Relaxed structures: Fm-3m SrS(100) on P63/mmc MoTe2(0001)

3 cells of SrS(100) on 5 of MoTe2(0001), with [001] along [1-100]; the film is strained by +1.9% and −1.9% in the plane and +0.2% along its normal. The learned potential PET-MAD placed the film on the substrate, for up to three pairs of terminations. DFT then relaxed up to 6 Å on each side of the interface, with the rest of the substrate held and the rest of the film rigid, and the same atoms of each slab alone.

The interface (20 Mo, 18 S, 18 Sr and 40 Te atoms), relaxed in r2SCAN+rVV10:
96
Lattice="0 6.1415 0 -8.8645 -3.0708 0 0 0 57.6" pbc="T T F"
Te -7.097 -2.047 7.148
Te -5.324 1.024 7.148
Te -1.778 1.024 7.148
Te -3.551 4.094 7.148
Te -0.005 4.094 7.148
Mo -5.326 -1.023 8.938
Mo -7.099 2.048 8.938
Mo -3.553 2.048 8.938
Mo -0.007 2.048 8.938
Mo -1.78 5.119 8.938
Te -7.098 -2.047 10.732
Te -5.325 1.024 10.732
Te -1.779 1.024 10.732
Te -3.552 4.094 10.732
Te -0.006 4.094 10.732
Te -5.319 -1.024 14.209
Te -7.092 2.047 14.209
Te -3.546 2.047 14.209
Te 0 2.047 14.209
Te -1.773 5.118 14.209
Mo -7.092 -2.047 16.005
Mo -5.319 1.024 16.005
Mo -1.773 1.024 16.005
Mo -3.546 4.094 16.005
Mo 0 4.094 16.005
Te -5.319 -1.024 17.8
Te -7.092 2.047 17.8
Te -3.546 2.047 17.8
Te 0 2.047 17.8
Te -1.773 5.118 17.8
Te -7.092 -2.047 21.329
Te -5.319 1.024 21.329
Te -1.773 1.024 21.329
Te -3.546 4.094 21.329
Te 0 4.094 21.329
Mo -5.319 -1.024 23.125
Mo -7.092 2.047 23.125
Mo -3.546 2.047 23.125
Mo 0 2.047 23.125
Mo -1.773 5.118 23.125
Te -7.092 -2.047 24.92
Te -5.319 1.024 24.92
Te -1.773 1.024 24.92
Te -3.546 4.094 24.92
Te 0 4.094 24.92
Te -8.855 -1.032 28.418
Te -5.313 -1.015 28.412
Te -7.089 2.047 28.412
Te -3.532 2.056 28.412
Te -1.756 5.117 28.412
Mo -7.078 -2.052 30.209
Mo -8.855 1.013 30.212
Mo -5.311 1.04 30.199
Mo -1.767 1.018 30.21
Mo -3.535 4.11 30.199
Te -8.855 -1.043 32.002
Te -5.31 -1.005 31.991
Te -7.089 2.041 32.004
Te -3.535 2.065 31.992
Te -1.755 5.111 32.004
Sr -8.829 -2.542 35.441
S -8.829 0.543 35.434
Sr -5.877 0.526 35.43
S -2.92 0.519 35.423
S -5.875 3.589 35.423
Sr -2.917 3.597 35.431
S -8.83 -2.54 38.409
Sr -8.83 0.529 38.407
S -5.874 0.524 38.404
Sr -2.92 0.525 38.404
Sr -5.874 3.596 38.404
S -2.92 3.595 38.405
Sr -8.83 -2.545 41.416
S -8.83 0.526 41.416
Sr -5.875 0.526 41.416
S -2.92 0.526 41.416
S -5.875 3.597 41.416
Sr -2.92 3.597 41.416
S -8.83 -2.545 44.436
Sr -8.83 0.526 44.436
S -5.875 0.526 44.436
Sr -2.92 0.526 44.436
Sr -5.875 3.597 44.436
S -2.92 3.597 44.436
S -8.825 0.528 47.441
S -2.915 0.528 47.441
S -5.87 3.599 47.441
Sr -8.826 -2.541 47.457
Sr -5.871 0.53 47.457
Sr -2.916 3.601 47.457
S -8.826 -2.543 50.443
Sr -8.827 0.527 50.398
S -5.872 0.528 50.443
Sr -2.917 0.527 50.398
Sr -5.872 3.598 50.398
S -2.917 3.599 50.443

The strained slab of Fm-3m SrS(100) alone (18 S and 18 Sr atoms), relaxed in r2SCAN+rVV10:
36
Lattice="0 6.1415 0 -8.8645 -3.0708 0 0 0 28.8" pbc="T T F"
Sr -8.829 -2.543 6.929
S -8.83 0.527 6.883
Sr -5.875 0.526 6.929
S -2.92 0.527 6.878
S -5.875 3.598 6.883
Sr -2.921 3.598 6.928
S -8.833 -2.542 9.889
Sr -8.832 0.527 9.871
S -5.877 0.528 9.887
Sr -2.919 0.528 9.868
Sr -5.875 3.598 9.871
S -2.922 3.6 9.887
Sr -8.831 -2.544 12.895
S -8.831 0.527 12.895
Sr -5.877 0.527 12.895
S -2.922 0.527 12.895
S -5.877 3.598 12.895
Sr -2.922 3.598 12.895
S -8.831 -2.544 15.915
Sr -8.831 0.527 15.915
S -5.877 0.527 15.915
Sr -2.922 0.527 15.915
Sr -5.877 3.598 15.915
S -2.922 3.598 15.915
Sr -8.827 -2.54 18.936
S -8.827 0.529 18.92
Sr -5.873 0.531 18.936
S -2.917 0.529 18.92
S -5.872 3.6 18.92
Sr -2.918 3.601 18.936
S -8.828 -2.542 21.922
Sr -8.828 0.528 21.877
S -5.873 0.528 21.922
Sr -2.919 0.528 21.877
Sr -5.874 3.598 21.877
S -2.918 3.599 21.922
